Relaxed structures from a DFT study of interstitial O near the interface of amorphous HfO2 on amorphous In3GaZn2O8

They can include metastable forms and reference structures, such as a clean host or a free molecule. Learned potentials proposed many of the starting structures, and made any amorphous part.

A periodic cell (Ga20Hf80In60O321Zn40, charge +1, net moment 1 μB), relaxed in HSE06:
521
Lattice="11 11 0 -11 11 0 0 0 26.6804" pbc="T T T"
O 4.351 5.788 0.329
In 1.717 9.245 0.275
O 4.335 16.775 0.329
In 1.72 20.241 0.269
O -5.947 11.022 0.527
O 5.041 11.04 0.546
O -7.52 8.284 0.718
O 3.479 8.291 0.721
Ga 0.831 4.075 0.754
Ga 0.83 15.08 0.758
O -0.494 5.392 0.921
O -0.494 16.395 0.916
In -1.355 1.824 0.959
In -1.364 12.827 0.958
O 0.406 7.785 1.123
Zn -5.934 12.88 1.108
Zn 5.058 12.9 1.119
O 0.413 18.782 1.117
O -3.97 5.31 1.431
Zn -4.098 7.396 1.425
Zn 6.902 7.399 1.421
O -3.968 16.312 1.422
O -3.573 9.674 1.473
O 7.429 9.672 1.465
O -2.145 7.357 1.568
O -2.143 18.359 1.563
In -1.393 9.4 1.795
In -1.393 20.402 1.792
O 0.599 2.589 1.913
O 0.694 10.216 1.902
In -9.1 11.944 1.929
In 1.893 11.946 1.947
O 0.595 13.594 1.913
O 0.692 21.216 1.896
O 1.94 5.069 1.961
In -6.15 9.52 1.962
In 4.845 9.525 1.966
O 1.937 16.067 1.976
In 3.657 6.531 2.106
In 3.658 17.527 2.109
Zn -3.788 11.417 2.302
Zn 7.209 11.418 2.291
In -2.106 16.276 2.349
In -2.105 5.275 2.356
Ga 0.73 6.459 2.404
O -7.443 13.155 2.431
O 3.552 13.159 2.442
Zn -5.068 15.136 2.431
Ga 0.732 17.463 2.407
O -1.77 11.415 2.482
O 9.228 11.415 2.483
O -4.557 13.289 2.512
O 6.442 13.292 2.517
Zn 5.939 15.141 2.456
O -1.828 3.214 2.776
O -5.623 7.63 2.76
O 5.377 7.633 2.754
O -1.832 14.215 2.768
O -7.894 10.41 2.918
O 3.104 10.412 2.93
Zn 3.021 3.822 3.269
O 2.114 7.361 3.268
Zn 3.02 14.824 3.282
O 2.116 18.366 3.268
O 4.602 5.042 3.437
O -5.24 10.713 3.549
O 5.764 10.711 3.549
O 4.601 16.043 3.45
O -0.512 5.981 3.659
In 1.518 9.252 3.696
O -0.512 16.978 3.656
In 1.518 20.258 3.69
Zn -6.801 11.849 3.843
Zn 4.207 11.849 3.846
O -0.757 9.105 3.886
O -0.757 20.103 3.881
In -0.005 3.354 4.006
Zn -3.238 13.448 3.97
Zn 7.764 13.442 3.972
In -0.004 14.361 3.996
O -3.113 5.636 4.243
O -3.113 16.638 4.235
O 0.641 1.286 4.31
O 0.648 12.288 4.302
In -1.074 11.126 4.519
In 9.922 11.122 4.521
In -5.247 6.591 4.667
In 5.751 6.589 4.654
In -1.782 7.397 4.67
In -1.784 18.396 4.663
O 1.84 3.999 4.752
O 1.84 14.988 4.768
O -3.738 8.107 4.877
O 7.259 8.106 4.869
O -3.005 11.688 4.947
O 7.991 11.683 4.947
In -4.387 9.948 5.32
In 6.614 9.943 5.326
O -7.561 12.315 5.498
O 3.457 12.322 5.504
O -1.207 3.684 5.644
O -1.211 14.683 5.63
O 3.812 6.911 5.67
O -9.181 9.305 5.739
O 1.828 9.298 5.743
O -3.946 14.106 5.68
O 7.055 14.103 5.682
O 3.811 17.911 5.673
Ga -2.924 15.665 5.846
Ga -2.918 4.661 5.853
In 2.579 5.269 6.212
In 1.514 12.124 6.241
In 2.589 16.265 6.22
O -6.283 9.71 6.318
O 4.719 9.713 6.325
In -9.499 12.109 6.251
O -4.697 16.526 6.343
O -4.694 5.521 6.354
Ga -7.675 8.474 6.507
Ga 3.332 8.47 6.512
O -0.358 11.018 6.52
O 10.619 11.021 6.528
O -1.124 18.915 6.546
O -1.113 7.914 6.553
Ga -6.769 11.406 6.9
Ga 4.24 11.408 6.91
In 7.603 12.431 6.95
Zn -5.511 14.606 6.858
Zn 5.496 14.603 6.868
Zn 0.304 9.158 6.977
In -3.399 12.437 6.954
Zn 0.288 20.163 6.969
O -3.587 10.372 7.202
O 7.41 10.369 7.211
O -5.462 12.579 7.382
O 5.546 12.578 7.404
O -2.202 16.305 7.447
O 3.817 4.267 7.482
O -2.202 5.303 7.457
O 1.005 5.506 7.487
O 3.821 15.258 7.493
O 1.006 16.508 7.48
In -0.439 14.968 7.64
In -0.441 3.965 7.666
O 0.824 2.238 7.915
Ga -1.855 7.032 7.941
O -8.286 11.28 7.908
O 2.718 11.29 7.912
O 0.838 13.246 7.911
Ga -1.874 18.039 7.934
O -1.945 2.307 8.072
O -1.931 13.31 8.063
Zn -4.626 6.048 8.176
O 2.806 8.105 8.245
Zn -4.659 17.067 8.157
O 2.797 19.108 8.238
In -0.704 11.573 8.542
In 10.277 11.573 8.565
O -3.465 7.548 8.744
O 7.519 7.556 8.738
O -4.686 15.097 8.795
O 6.327 15.083 8.809
O 0.464 9.758 8.868
O 0.452 20.761 8.857
Zn 1.464 6.711 8.981
Zn 1.457 17.725 8.967
In -3.996 9.633 9.066
In 7.011 9.666 9.095
O -0.606 7.012 9.297
Zn -8.888 12.92 9.344
Zn 2.154 12.92 9.323
O -0.614 18.021 9.282
Zn -5.61 12.319 9.39
Zn 5.407 12.321 9.416
In 4.288 4.462 9.525
In -8.415 9.776 9.515
In 2.608 9.778 9.521
In 4.304 15.472 9.532
O -5.988 10.385 9.566
O 4.989 10.388 9.587
In -2.991 3.353 9.746
O -1.988 10.036 9.712
O 9.015 10.039 9.741
O 7.27 12.245 9.735
O -3.743 12.302 9.7
In -3.003 14.377 9.734
O -0.983 4.233 9.791
O -5.721 6.421 9.839
O 5.256 6.42 9.823
O -0.985 15.249 9.765
O -7.04 13.454 9.872
O 3.982 13.466 9.896
O 2.665 16.668 10.228
O 2.653 5.643 10.252
Ga -0.51 8.792 10.258
Ga -0.52 19.8 10.252
O -0.597 1.198 10.515
O -0.593 12.183 10.495
O 1.317 8.016 10.704
O -8.705 11.437 10.732
O 2.322 11.449 10.733
O 1.292 19.029 10.701
Ga -1.21 5.902 10.787
Ga -1.216 16.914 10.771
In 6.992 7.05 10.975
In -3.988 7.067 11.002
In 3.775 7.169 11.127
In 3.787 18.178 11.131
O 1.633 2.95 11.185
O -2.998 5.274 11.178
O -4.356 9.09 11.166
O 6.62 9.067 11.166
In -2.523 11.569 11.18
O 1.648 13.976 11.176
O -3.003 16.258 11.16
O -1.837 7.674 11.344
In 8.507 11.581 11.255
O -1.863 18.659 11.324
O -7.451 9.141 11.513
Ga -5.861 10.125 11.527
Ga 5.136 10.123 11.547
In -0.395 14.041 11.483
In -0.408 3.026 11.574
O 3.547 9.131 11.554
O -2.506 2.705 11.766
Zn -10.265 11.385 11.838
Zn 0.747 11.38 11.8
O -2.475 13.694 11.767
In -7.468 12.909 11.905
In 3.539 12.92 11.928
O 4.045 4.045 12.101
In 2.032 4.763 12.105
O -0.183 9.687 12.076
O 4.017 15.067 12.128
In 2.018 15.813 12.069
O -0.222 20.69 12.075
O -0.129 5.213 12.164
O -5.603 11.885 12.211
O 5.386 11.875 12.243
O -0.135 16.24 12.153
O 5.408 6.726 12.543
O -5.59 6.745 12.556
In 1.333 8.302 12.773
In 1.313 19.337 12.766
Zn -2.984 4.203 12.904
Zn -2.945 15.209 12.898
O 8.041 10.709 13.036
O -2.898 10.79 13.028
In -1.842 8.825 13.113
O -0.123 12.578 13.101
O 2.594 17.61 13.149
In -1.905 19.807 13.074
O -0.192 1.515 13.154
O 2.614 6.578 13.163
Ga 5.003 5.057 13.251
Ga 4.957 16.095 13.282
O -5.831 9.85 13.641
O -8.398 12.006 13.559
O 2.568 12.01 13.587
O 5.181 9.846 13.681
O -0.287 7.455 13.827
O -4.587 15.07 13.82
O 6.368 15.086 13.819
O -0.32 18.524 13.851
O 1.232 3.927 13.955
Zn 5.864 8.04 13.977
Zn -5.129 8.063 13.975
O 1.261 15.012 13.959
O 7.724 7.741 14.103
O -3.261 7.806 14.117
Hf -4.716 11.442 14.202
Hf 6.335 11.41 14.222
Zn -7.65 10.367 14.33
Zn 3.349 10.361 14.343
Zn -1.556 12.063 14.278
O -1.833 4.609 14.412
Hf -0.039 5.558 14.36
O -1.776 15.564 14.411
Hf -0.045 16.633 14.364
Hf 1.187 13.17 14.63
O 2.215 19.774 14.643
Hf 1.174 2.021 14.685
O 2.237 8.742 14.666
Zn 9.76 11.741 14.693
O 4.319 5.27 14.978
O -0.572 10.321 14.984
O 4.3 16.304 15.018
O -5.813 12.938 15.112
O 5.191 12.923 15.113
Hf 3.152 6.947 15.289
Hf 3.13 18.015 15.339
O 0.558 10.794 15.419
O -10.529 10.964 15.395
O 8.05 11.456 15.406
O -3.035 11.613 15.361
Zn -2.723 6.72 15.556
O -0.584 13.355 15.599
Zn -2.728 17.73 15.589
O -0.583 2.454 15.65
O 4.889 7.949 15.679
O -6.103 7.973 15.669
O 1.49 5.927 15.813
Hf -5.18 14.907 15.8
Hf 5.796 14.902 15.788
O 1.468 16.949 15.804
O -1.001 5.942 16.246
O -5.186 10.738 16.156
O 5.821 10.749 16.186
O 2.414 13.347 16.229
O -8.556 13.362 16.235
O -1 16.956 16.242
O -7.903 10.718 16.287
O 3.064 10.72 16.3
Hf -1.773 3.865 16.432
O -4.042 5.445 16.384
O 7.457 13.812 16.41
O -3.511 13.871 16.44
Hf -1.704 14.859 16.434
O -4.089 16.492 16.395
Hf -9.647 9.749 16.676
Hf 1.548 9.515 16.91
Hf -6.668 12.195 16.855
Hf 4.331 12.199 16.858
O -3.341 7.933 17.071
O 7.648 7.955 17.069
Hf -5.176 8.936 17.195
Hf 5.81 8.919 17.205
O 2.563 7.809 17.3
Hf 7.785 11.925 17.334
Hf -3.198 11.952 17.316
O 4.598 14.386 17.339
O 2.484 18.834 17.257
O -0.157 8.252 17.434
O -6.369 14.397 17.35
O -0.204 19.296 17.386
O 0.141 4.115 17.589
Hf 0.598 6.315 17.64
O 0.165 15.088 17.561
Hf 0.663 17.433 17.645
O -1.513 10.702 17.671
O 9.473 10.697 17.676
Hf 2.04 3.303 17.917
Hf 2.053 14.308 17.917
O -1.755 2.091 18.248
O -2.347 4.675 18.219
O -1.728 13.099 18.231
O -2.332 15.676 18.195
Hf -3.904 6.035 18.349
Hf -1.946 8.822 18.35
O -5.043 12.276 18.307
O 5.937 12.273 18.329
O -5.68 7.396 18.43
Hf -3.899 17.021 18.361
Hf -1.955 19.821 18.351
O 5.352 7.397 18.473
O -6.493 9.902 18.518
O 4.494 9.885 18.54
O -3.766 10.034 18.507
O 7.218 10.036 18.523
O -9.713 10.68 18.477
O 1.331 10.607 18.551
O 2.168 5.182 18.702
O -7.63 12.873 18.684
O 3.369 12.861 18.691
O 2.187 16.188 18.702
O 0.902 2.144 19.126
O 0.916 13.114 19.113
Hf -0.507 0.574 19.236
Hf -0.507 11.577 19.25
O -4.994 15.789 19.318
O 5.98 15.803 19.289
Hf -0.94 3.682 19.442
Hf -7.366 8.154 19.392
Hf -0.929 14.693 19.428
O -0.299 5.89 19.519
O -2.636 7.203 19.505
Hf 3.706 8.138 19.499
Hf -5.748 13.988 19.456
Hf 5.245 13.998 19.458
O -0.296 16.873 19.495
O -2.631 18.199 19.502
O 1.517 18.727 19.742
O 1.582 7.75 19.818
O -0.962 9.501 20.001
Hf -5.091 10.696 20.028
Hf 5.9 10.705 20.038
O -0.976 20.504 20.003
Hf -8.495 11.675 20.101
Hf 2.512 11.691 20.138
O -4.157 13.428 20.507
O 6.833 13.455 20.517
Hf 1.552 5.792 20.648
Hf 1.545 16.789 20.632
O -1.158 1.953 20.707
O -2.277 4.51 20.73
O 3.671 6.496 20.662
O -8.275 9.716 20.741
O -6.472 12.03 20.725
O 4.529 12.043 20.748
O -1.162 12.955 20.695
O -2.278 15.506 20.715
O 3.638 17.567 20.654
O 2.746 9.748 20.815
O -5.922 9.032 20.901
O 5.081 9.022 20.937
O 0.499 4.002 21.035
O -10.353 11.194 21.006
O 0.639 11.206 21.026
O 0.5 14.994 21.024
Hf -1.685 17.345 21.142
Hf -1.687 6.35 21.152
Hf 0.728 9.091 21.218
O -6.669 14.68 21.17
O 4.305 14.697 21.151
Hf 0.716 20.08 21.192
O -3.662 10.628 21.375
O 7.324 10.636 21.384
O -8.686 12.93 21.719
O 2.305 12.944 21.745
O 0.121 6.987 21.888
O 0.121 17.988 21.87
Hf -3.5 3.498 22.008
Hf -3.5 14.486 21.991
Hf 0.332 2.157 22.083
O -2.943 7.611 22.108
Hf 0.314 13.159 22.095
O -2.941 18.609 22.101
Hf 4.4 16.503 22.234
Hf 4.409 5.481 22.273
O -4.582 5.215 22.388
O -4.572 16.21 22.395
O 2.268 5.643 22.547
O 2.266 16.642 22.532
Hf -7.086 9.139 22.599
Hf 3.903 9.167 22.649
Hf -2.778 9.525 22.671
Hf 8.225 9.524 22.664
Hf -6.832 13.14 22.662
Hf 4.165 13.167 22.675
O -0.763 9.403 22.807
O 1.974 19.566 22.82
O -0.761 20.402 22.797
O 1.971 8.572 22.856
O -2.138 5.357 23.078
O -6.78 11.032 23.12
O 4.215 11.064 23.148
O -2.123 16.362 23.068
O -2.096 2.619 23.284
O -6.19 7.375 23.268
O 4.791 7.383 23.285
O -4.79 13.358 23.252
O 6.204 13.368 23.265
O -2.085 13.619 23.267
O 4.047 15.062 23.639
O 0.605 0.684 23.719
O 0.605 11.689 23.732
O -6.959 15.034 23.657
O 0.434 3.255 23.819
Hf -3.729 6.59 23.808
Hf 1.355 6.868 23.836
O 0.435 14.262 23.824
Hf -3.714 17.585 23.804
Hf 1.361 17.872 23.824
O -2.371 10.916 24.247
O 8.627 10.912 24.246
O 7.299 8.645 24.262
O -3.712 8.65 24.267
Hf -1.276 4.217 24.558
O -7.786 12.813 24.563
O 3.222 12.852 24.586
Hf -1.274 15.224 24.554
Hf -0.478 10.255 24.7
Hf -3.45 12.7 24.669
Hf 7.549 12.704 24.679
Hf -0.474 21.253 24.689
O -7.242 9.201 24.845
O -0.059 5.913 24.917
O 3.763 9.224 24.864
O -4.855 11.201 24.941
O -0.053 16.918 24.908
O -5.234 5.81 25.008
O 5.767 5.811 24.997
O 6.148 11.199 24.954
O 2.821 17.311 25.04
O 2.819 6.311 25.053
O 0.602 19.512 25.24
Hf 1.178 1.904 25.26
O 0.594 8.511 25.252
Hf -6.864 11.114 25.269
Hf 4.138 11.143 25.292
Hf 1.173 12.911 25.271
O -2.958 3.512 25.485
O -2.574 6.251 25.481
O -2.963 14.512 25.466
O -2.565 17.239 25.476
Hf 3.851 4.347 25.622
Hf -6.501 7.396 25.598
Hf 4.502 7.402 25.594
Hf 3.85 15.339 25.609
Hf -3.698 9.901 26.081
Hf 7.314 9.896 26.073
O -0.141 0.576 26.191
O -0.401 3.125 26.209
O -1.696 9.158 26.22
O -0.149 11.579 26.2
O -0.408 14.128 26.209
O -1.687 20.154 26.215
O 2.167 3.512 26.284
Zn -4.238 4.686 26.311
O 2.159 14.526 26.286
Zn -4.235 15.688 26.302
Hf -0.969 7.116 26.369
O -5.733 14.202 26.421
O 5.27 14.192 26.406
Hf -0.96 18.116 26.364
O 6.057 8.31 26.549
O -8.614 11.291 26.51
O 2.378 11.303 26.514
O -4.948 8.308 26.558
O -3.041 11.971 26.624
O 7.969 11.966 26.628
